Relaxed surfaces of HfZnAl (Imma)

Miller indices refer to the conventional cell with roughly a = 5.2 Å, b = 5.2 Å, c = 7.3 Å. A slab's termination, or an adsorbate's site, needn't be the most stable one. Unless it was free, the lattice is the bulk crystal's, which may come from another functional.

A (011) slab (8 Al, 8 Hf and 8 Zn atoms, net moment 1.6 μB), relaxed in r2SCAN with the first 12 atoms held:
24
Lattice="5.1518 0 0 2.5759 4.5004 0 0 0 30.4975" pbc="T T F"
Zn 1.288 0.802 11.778
Zn 3.864 0.802 11.778
Al 5.152 3.052 11.778
Hf 2.576 3.064 13.395
Al 2.576 0.078 13.918
Hf 5.152 1.592 14.441
Al 2.576 1.604 16.057
Zn 3.864 3.854 16.057
Zn 6.44 3.854 16.057
Hf 5.152 1.615 17.673
Al 2.576 3.13 18.196
Hf 2.576 0.144 18.719
Al 5.152 0.012 7.504
Zn 3.856 2.27 7.597
Zn 6.448 2.27 7.597
Hf 2.576 0.021 9.025
Al 5.152 1.496 9.652
Hf 2.576 3.037 10.146
Al 5.152 0.177 20.339
Zn 3.873 2.4 20.342
Zn 6.43 2.4 20.342
Hf 2.576 0.153 21.924
Al 5.152 1.654 22.71
Hf 2.576 3.155 22.812

A (101) slab (12 Al, 12 Hf and 12 Zn atoms), relaxed in r2SCAN with the first 12 atoms held:
36
Lattice="5.1855 0 0 0.1121 9.0782 0 0 0 26.0705" pbc="T T F"
Hf 3.916 2.272 11.714
Hf 1.379 6.811 11.714
Zn 1.313 0.747 12.249
Zn 3.962 5.286 12.249
Hf 1.359 3.761 12.783
Hf 4.008 8.3 12.783
Zn 0.034 1.493 14.356
Al 2.626 1.493 14.356
Al 3.951 3.763 14.356
Al 0.09 6.033 14.356
Zn 2.682 6.033 14.356
Al 1.414 8.302 14.356
Hf 1.302 0.768 7.669
Hf 3.951 5.307 7.669
Zn 1.35 3.762 7.832
Zn 3.998 8.301 7.832
Hf 3.918 2.264 8.606
Hf 1.381 6.803 8.606
Zn 0.065 4.533 10.139
Al 2.64 4.537 10.146
Zn 2.714 9.073 10.139
Al 5.289 9.076 10.146
Al 1.323 2.276 10.151
Al 3.971 6.815 10.151
Hf 1.357 3.765 15.927
Hf 4.006 8.304 15.927
Zn 3.966 2.228 16.427
Zn 1.429 6.767 16.427
Hf 1.338 0.725 17.119
Hf 3.987 5.264 17.119
Zn 2.654 3 18.448
Zn 0.117 7.539 18.448
Al 3.93 0.724 18.508
Al 0.07 2.996 18.509
Al 1.393 5.263 18.508
Al 2.719 7.535 18.509

A (121) slab (20 Al, 20 Hf and 20 Zn atoms, net moment 0.6 μB), relaxed in r2SCAN:
60
Lattice="8.9427 0 0 2.9941 9.9593 0 0 0 26.1378" pbc="T T F"
Zn 8.219 5.634 7.788
Al 8.808 0.034 8.491
Hf 2.232 2.038 8.491
Al 1.532 4.963 8.46
Hf 3.701 7.082 8.483
Al 6.736 7.481 8.541
Al 5.311 2.41 8.616
Zn 5.999 4.978 8.586
Zn 4.575 0.036 8.715
Hf 9.74 7.898 8.949
Hf 8.267 2.952 8.952
Zn 3.759 4.311 9.648
Zn 5.218 9.304 9.652
Hf 6.748 0.725 10.576
Hf 8.26 5.699 10.656
Al 0.748 1.142 10.834
Zn 1.515 3.668 10.826
Al 5.986 3.658 10.825
Al 2.26 6.127 10.823
Al 7.466 8.603 10.841
Zn 3.015 8.653 10.841
Hf 3.713 1.626 11.104
Hf 5.227 6.595 11.077
Zn 8.225 2.985 11.963
Zn 9.727 7.971 11.963
Hf 3.758 4.381 12.795
Hf 5.262 9.36 12.807
Al 1.529 2.323 13.072
Zn 6.003 2.327 13.053
Al 6.756 4.816 13.069
Al 3.04 7.309 13.066
Zn 7.509 7.306 13.085
Al 8.253 9.796 13.069
Hf 8.249 0.272 13.331
Hf 9.754 5.252 13.343
Zn 3.784 1.662 14.175
Zn 5.286 6.648 14.175
Hf 9.798 8.007 15.034
Hf 8.285 3.037 15.061
Zn 1.554 0.98 15.297
Al 6.045 1.029 15.297
Al 2.309 3.506 15.315
Zn 3.054 5.965 15.312
Al 7.525 5.975 15.312
Al 3.821 8.491 15.303
Hf 5.252 3.933 15.482
Hf 6.764 8.907 15.562
Zn 8.294 0.328 16.485
Zn 9.752 5.321 16.489
Hf 3.772 1.735 17.189
Hf 5.245 6.681 17.186
Zn 8.937 9.597 17.422
Al 8.201 7.223 17.522
Al 6.775 2.152 17.597
Zn 7.512 4.654 17.551
Hf 2.337 7.595 17.647
Al 4.703 9.599 17.647
Hf 0.868 2.551 17.655
Al 3.037 4.669 17.678
Zn 5.293 3.998 18.35

A (103) slab (20 Al, 20 Hf and 20 Zn atoms), relaxed in r2SCAN with the first 22 atoms held:
60
Lattice="8.9427 0 0 3.0718 10.052 0 0 0 25.1956" pbc="T T F"
Zn 8.233 4.346 11.074
Zn 9.769 9.372 11.074
Hf 3.756 2.965 11.914
Hf 5.292 7.991 11.914
Al 0 0 12.178
Zn 4.471 0 12.178
Al 0.768 2.513 12.178
Al 1.536 5.026 12.178
Zn 6.007 5.026 12.178
Al 2.304 7.539 12.178
Hf 6.723 2.061 12.442
Hf 8.258 7.087 12.442
Zn 2.245 0.68 13.282
Zn 3.781 5.706 13.282
Hf 8.247 4.325 14.121
Hf 9.783 9.351 14.121
Al 4.491 1.36 14.385
Zn 8.962 1.36 14.385
Al 5.259 3.873 14.385
Al 6.027 6.386 14.385
Zn 10.498 6.386 14.385
Al 6.795 8.899 14.385
Hf 3.732 0.231 7.64
Hf 5.268 5.257 7.64
Zn 6.102 2.257 7.719
Zn 7.638 7.283 7.719
Al 1.36 2.313 7.772
Al 2.148 4.874 7.776
Al 2.896 7.339 7.772
Al 3.684 9.9 7.776
Hf 8.148 4.377 8.098
Hf 9.683 9.403 8.098
Zn 3.728 2.985 8.755
Zn 5.264 8.011 8.755
Hf 8.182 1.61 9.699
Hf 9.718 6.636 9.699
Al 5.215 1.159 9.981
Zn 1.541 3.655 9.985
Al 5.977 3.655 9.981
Al 6.751 6.185 9.981
Zn 3.077 8.681 9.985
Al 7.513 8.681 9.981
Hf 2.255 0.693 10.18
Hf 3.791 5.719 10.18
Hf 2.3 3.417 14.564
Hf 3.836 8.442 14.564
Zn 6.751 2.036 15.564
Zn 8.287 7.062 15.564
Hf 2.285 0.659 16.294
Hf 3.821 5.685 16.294
Al 8.266 0.17 16.591
Al 9.05 2.722 16.598
Al 9.802 5.196 16.591
Al 10.585 7.748 16.598
Zn 4.572 2.682 16.698
Hf 6.757 4.785 16.707
Zn 6.108 7.708 16.698
Hf 8.293 9.811 16.707
Zn 2.402 3.37 17.402
Zn 3.938 8.396 17.402

A (013) slab (24 Al, 24 Hf and 24 Zn atoms, net moment 1.5 μB), relaxed in r2SCAN:
72
Lattice="9.0789 0 0 2.9234 9.8803 0 0 0 28.2702" pbc="T T F"
Al 9.814 7.833 7.674
Hf 3.843 1.576 8.446
Hf 5.299 6.459 8.429
Al 6.195 3.543 8.457
Al 7.514 8.522 8.455
Zn 2.21 6.058 8.585
Zn 2.927 8.54 8.585
Zn 0.699 1.209 8.697
Zn 1.412 3.546 8.697
Hf 6.795 0.639 8.948
Hf 8.287 5.641 8.939
Al 5.215 9.197 9.642
Al 3.786 4.257 9.657
Hf 8.276 2.923 10.535
Hf 9.702 7.876 10.641
Zn 5.299 2.484 10.812
Zn 6.012 4.918 10.799
Al 1.487 4.953 10.837
Zn 6.744 7.408 10.786
Al 2.929 9.857 10.835
Zn 7.477 9.866 10.801
Hf 3.747 6.948 11.021
Hf 2.316 2.003 11.054
Al 6.804 0.687 11.944
Al 8.255 5.601 11.934
Hf 5.191 9.214 12.731
Hf 3.703 4.271 12.766
Al 4.503 1.359 13.031
Zn 9.055 1.352 13.035
Zn 9.782 3.819 13.034
Al 5.952 6.291 13.012
Zn 10.516 6.285 13.052
Zn 11.253 8.763 13.051
Hf 6.761 3.372 13.312
Hf 8.228 8.307 13.317
Al 2.222 2.029 14.135
Al 3.683 6.969 14.135
Hf 6.761 0.686 14.959
Hf 8.218 5.631 14.953
Zn 3.741 0.239 15.236
Zn 4.468 2.706 15.235
Al 9.02 2.699 15.239
Zn 5.193 5.175 15.219
Zn 5.93 7.653 15.218
Al 10.494 7.647 15.258
Hf 2.176 4.724 15.539
Hf 3.664 9.667 15.504
Al 6.718 3.371 16.326
Al 8.191 8.337 16.337
Hf 2.128 2.055 17.216
Hf 3.62 6.99 17.249
Al 4.438 4.081 17.435
Al 5.879 8.985 17.434
Zn 8.224 1.574 17.458
Zn 8.969 4.072 17.469
Zn 9.702 6.53 17.484
Zn 10.434 9.02 17.471
Hf 6.744 6.062 17.63
Hf 5.247 1.135 17.735
Al 2.152 4.741 18.628
Al 3.581 9.681 18.613
Hf 6.728 3.419 19.323
Hf 8.159 8.298 19.331
Zn 3.031 0.512 19.573
Zn 3.744 2.849 19.574
Zn 4.44 5.398 19.685
Zn 5.156 7.88 19.686
Al 7.327 0.515 19.813
Hf 9.679 2.482 19.824
Al 8.931 5.416 19.815
Hf 11.147 7.479 19.841
Al 6.632 6.105 20.597

A (112) slab (16 Al, 16 Hf and 16 Zn atoms, net moment 1.3 μB), relaxed in r2SCAN:
48
Lattice="8.9427 0 0 3.0329 8.5573 0 0 0 25.3701" pbc="T T F"
Al 5.734 4.119 7.631
Zn 1.798 4.473 7.609
Al 0.805 2.151 8.743
Zn 8.204 4.273 8.718
Al 6.675 6.383 8.751
Hf 6.741 1.701 8.899
Hf 3.724 2.667 8.886
Hf 3.767 5.914 8.869
Hf 9.744 6.914 8.902
Zn 5.245 8.555 8.939
Al 4.538 0.024 9.948
Zn 8.871 0.016 9.907
Al 10.446 4.278 10.144
Zn 6.037 4.331 10.173
Zn 6.735 0.041 11.4
Hf 2.291 1.678 11.393
Al 5.251 2.172 11.399
Hf 8.236 2.697 11.382
Zn 3.778 4.32 11.412
Hf 8.262 5.947 11.351
Al 2.304 6.459 11.399
Hf 5.278 6.954 11.4
Zn 4.505 0.025 12.632
Al 0.054 0.075 12.629
Al 6.012 4.312 12.741
Zn 1.561 4.362 12.738
Zn 2.288 0.067 13.958
Hf 6.772 1.69 13.988
Al 0.815 2.215 13.971
Hf 3.774 2.709 13.977
Zn 8.273 4.346 13.97
Hf 3.82 5.99 13.97
Al 6.794 6.486 13.971
Hf 9.779 6.998 14.019
Zn 0.029 0.056 15.197
Al 4.562 0.109 15.226
Al 10.47 4.363 15.422
Zn 6.137 4.371 15.463
Zn 3.853 4.389 16.431
Hf 2.341 1.72 16.484
Hf 8.267 2.686 16.471
Hf 8.297 6.031 16.468
Hf 5.332 7.031 16.502
Al 5.26 2.236 16.627
Al 2.424 6.561 16.619
Zn 6.804 0.114 16.652
Al 0.332 0.268 17.739
Zn 7.301 8.472 17.761

A (100) slab (16 Al, 16 Hf and 16 Zn atoms, net moment 0.3 μB), relaxed in r2SCAN:
48
Lattice="9.0008 0 0 -2.8969 8.5569 0 0 0 25.3037" pbc="T T F"
Zn 2 0.178 7.664
Zn 1.052 4.101 7.664
Al 0.078 6.418 8.693
Al 4.465 0.046 8.77
Al -1.413 4.233 8.77
Hf 0.009 1.648 8.872
Al 6.026 2.139 8.882
Hf 3.043 2.631 8.872
Hf 3.028 5.885 8.858
Hf 6.128 6.951 8.858
Zn 5.272 4.333 9.902
Zn 3.884 8.503 9.902
Zn 0.749 4.33 10.186
Zn -0.594 8.505 10.186
Hf -1.456 5.901 11.335
Hf 1.611 6.934 11.335
Hf 4.484 1.627 11.379
Al 1.526 2.139 11.385
Hf 7.569 2.651 11.379
Al 3.056 4.282 11.358
Al 4.578 6.418 11.357
Al 6.099 8.553 11.358
Zn 5.337 4.28 12.583
Zn 3.819 8.555 12.583
Zn 0.836 4.28 12.72
Zn -0.681 8.555 12.72
Hf -0.016 1.627 13.925
Al 6.026 2.139 13.919
Hf 3.068 2.651 13.925
Al -1.444 4.282 13.946
Al 0.078 6.418 13.947
Al 1.599 8.553 13.946
Hf 3.045 5.901 13.969
Hf 6.111 6.934 13.969
Zn 5.25 4.33 15.118
Zn 3.906 8.505 15.118
Zn 0.771 4.333 15.401
Zn -0.616 8.503 15.401
Hf 4.51 1.648 16.431
Al 1.526 2.139 16.421
Hf 7.543 2.631 16.431
Hf -1.472 5.885 16.445
Hf 1.627 6.951 16.445
Al 8.965 0.046 16.534
Al 3.087 4.233 16.534
Al 4.578 6.418 16.61
Zn 6.5 0.178 17.64
Zn 5.552 4.101 17.64

A (211) slab (12 Al, 12 Hf and 12 Zn atoms, net moment 3.9 μB), relaxed in r2SCAN with the first 12 atoms held:
36
Lattice="5.1855 0 0 -2.5142 8.677 0 0 0 27.3993" pbc="T T F"
Hf 1.382 6.713 11.909
Zn 0.056 3.968 12.183
Al 2.649 3.968 12.183
Zn -1.201 8.306 12.183
Hf 3.916 1.222 12.457
Al -1.212 5.952 13.285
Hf 1.359 2.004 14.114
Zn 3.962 3.597 14.388
Al 0.112 7.935 14.388
Zn 2.705 7.935 14.388
Hf 1.379 5.19 14.661
Al 3.951 1.242 15.49
Zn 3.884 0.503 7.741
Al -0.026 4.57 7.741
Hf -1.219 7.538 7.65
Zn 2.632 4.577 7.823
Hf 1.301 1.908 8.141
Al 1.347 6.679 8.784
Hf 3.922 2.706 9.703
Zn 1.306 4.367 9.998
Zn 0.089 8.654 10.004
Al 2.66 8.662 10.004
Hf -1.249 5.945 10.151
Al 1.321 1.981 11.103
Hf -1.171 5.956 16.385
Al 0.089 3.242 16.606
Zn 2.675 3.231 16.603
Zn 1.445 7.551 16.587
Hf 1.352 0.512 16.775
Al 1.415 5.231 17.757
Hf 3.998 1.255 18.479
Zn 0.141 7.267 18.797
Al 2.783 7.256 18.823
Zn 1.405 2.907 18.911
Hf -1.191 4.394 18.957
Al 1.435 0.619 19.703

A (010) slab (16 Al, 16 Hf and 16 Zn atoms), relaxed in r2SCAN:
48
Lattice="5.1518 0 0 0 14.6552 0 0 0 25.5108" pbc="T T F"
Al 0 0.194 7.599
Al 0 7.522 7.599
Zn 1.282 5.536 8.836
Zn 3.87 5.536 8.836
Zn 1.282 12.863 8.836
Zn 3.87 12.863 8.836
Hf 2.576 0.861 8.884
Hf 0 2.693 8.913
Hf 2.576 8.189 8.884
Hf 0 10.021 8.913
Al 2.576 3.627 9.945
Al 2.576 10.955 9.945
Al 0 7.308 10.193
Al 0 14.635 10.193
Hf 0 4.541 11.426
Hf 0 11.869 11.426
Zn 1.294 1.815 11.457
Zn 3.858 1.815 11.457
Hf 2.576 6.389 11.458
Zn 1.294 9.143 11.457
Zn 3.858 9.143 11.457
Hf 2.576 13.717 11.458
Al 2.576 3.659 12.687
Al 2.576 10.987 12.687
Al 0 0.002 12.826
Al 0 7.329 12.826
Hf 2.576 0.867 14.083
Hf 0 2.733 14.066
Zn 1.286 5.476 14.051
Zn 3.866 5.476 14.051
Hf 2.576 8.195 14.083
Hf 0 10.06 14.066
Zn 1.286 12.803 14.051
Zn 3.866 12.803 14.051
Al 2.576 3.614 15.312
Al 2.576 10.941 15.312
Al 0 7.267 15.569
Al 0 14.594 15.569
Hf 0 4.49 16.616
Hf 2.576 6.315 16.597
Hf 0 11.818 16.616
Hf 2.576 13.642 16.597
Zn 1.299 1.834 16.676
Zn 3.853 1.834 16.676
Zn 1.299 9.162 16.676
Zn 3.853 9.162 16.676
Al 2.576 3.804 17.913
Al 2.576 11.131 17.913
